Relaxed crystal structures

AgBiCr2O8 (I-4), relaxed in PBE:
{"group": "I-4", "cell": {"a": 5.13, "c": 11.835}, "sites": [["Ag", "2a", 0, 0, 0], ["Bi", "2c", 0, 0.5, 0.25], ["Cr", "2b", 0, 0, 0.5], ["Cr", "2d", 0, 0.5, 0.75], ["O", "8g", 0.1213, 0.2394, 0.4206], ["O", "8g", 0.1304, 0.7425, 0.8248]]}

Li2CrO4 (I-42d), relaxed in PBE:
{"group": "I-42d", "cell": {"a": 7.124, "c": 6.635}, "sites": [["Li", "8d", 0.1471, 0.25, 0.125], ["Cr", "4b", 0, 0, 0.5], ["O", "16e", 0.3108, 0.4783, 0.1433]]}

Na2CrO4 (Fd-3m), relaxed in PBE:
{"group": "Fd-3m", "origin": 2, "cell": {"a": 8.986}, "sites": [["Na", "16d", 0.5, 0.5, 0.5], ["Cr", "8a", 0.125, 0.125, 0.125], ["O", "32e", 0.2318, 0.2318, 0.2318]]}

KLiCrO4 (P63), relaxed in PBE:
{"group": "P6_3", "cell": {"a": 5.374, "c": 9.154}, "sites": [["K", "2a", 0, 0, 0], ["Li", "2b", "1/3", "2/3", 0.6828], ["Cr", "2b", "1/3", "2/3", 0.292], ["O", "2b", "1/3", "2/3", 0.4726], ["O", "6c", 0.3379, 0.3773, 0.2343]]}

NaLiCrO4 (Cmcm), relaxed in PBE:
{"group": "Cmcm", "cell": {"a": 6.199, "b": 9.192, "c": 6.411}, "sites": [["Na", "4a", 0, 0, 0], ["Li", "4c", 0, 0.6513, 0.25], ["Cr", "4c", 0, 0.3656, 0.25], ["O", "8f", 0, 0.2643, 0.0376], ["O", "8g", 0.2123, 0.4763, 0.25]]}

NaLiCrO4 (I-4), relaxed in PBE:
{"group": "I-4", "cell": {"a": 4.964, "c": 8.541}, "sites": [["Cr", "2a", 0, 0, 0], ["Na", "2b", 0, 0, 0.5], ["Li", "2c", 0, 0.5, 0.25], ["O", "8g", 0.1481, 0.2306, 0.1104]]}

Li2CrO4 (I-42m), relaxed in PBE:
{"group": "I-42m", "cell": {"a": 4.806, "c": 7.912}, "sites": [["Cr", "2a", 0, 0, 0], ["Li", "4d", 0, 0.5, 0.25], ["O", "8i", 0.1978, 0.1978, 0.1218]]}

Li2CrO4 (I-4), no spin, relaxed in PBE:
{"group": "I-4", "cell": {"a": 4.446, "c": 9.151}, "sites": [["Cr", "2a", 0, 0, 0], ["Li", "2b", 0, 0, 0.5], ["Li", "2c", 0, 0.5, 0.25], ["O", "8g", 0.1908, 0.2395, 0.103]]}

Li2CrO4 (Pmn21), relaxed in PBE:
{"group": "Pmn2_1", "cell": {"a": 6.791, "b": 5.271, "c": 5.165}, "sites": [["Li", "4b", 0.2487, 0.3213, 0.99], ["Cr", "2a", 0, 0.8117, -0.0046], ["O", "4b", 0.1975, 0.677, 0.8687], ["O", "2a", 0, 0.1205, 0.9359], ["O", "2a", 0.5, 0.2393, 0.8118]]}
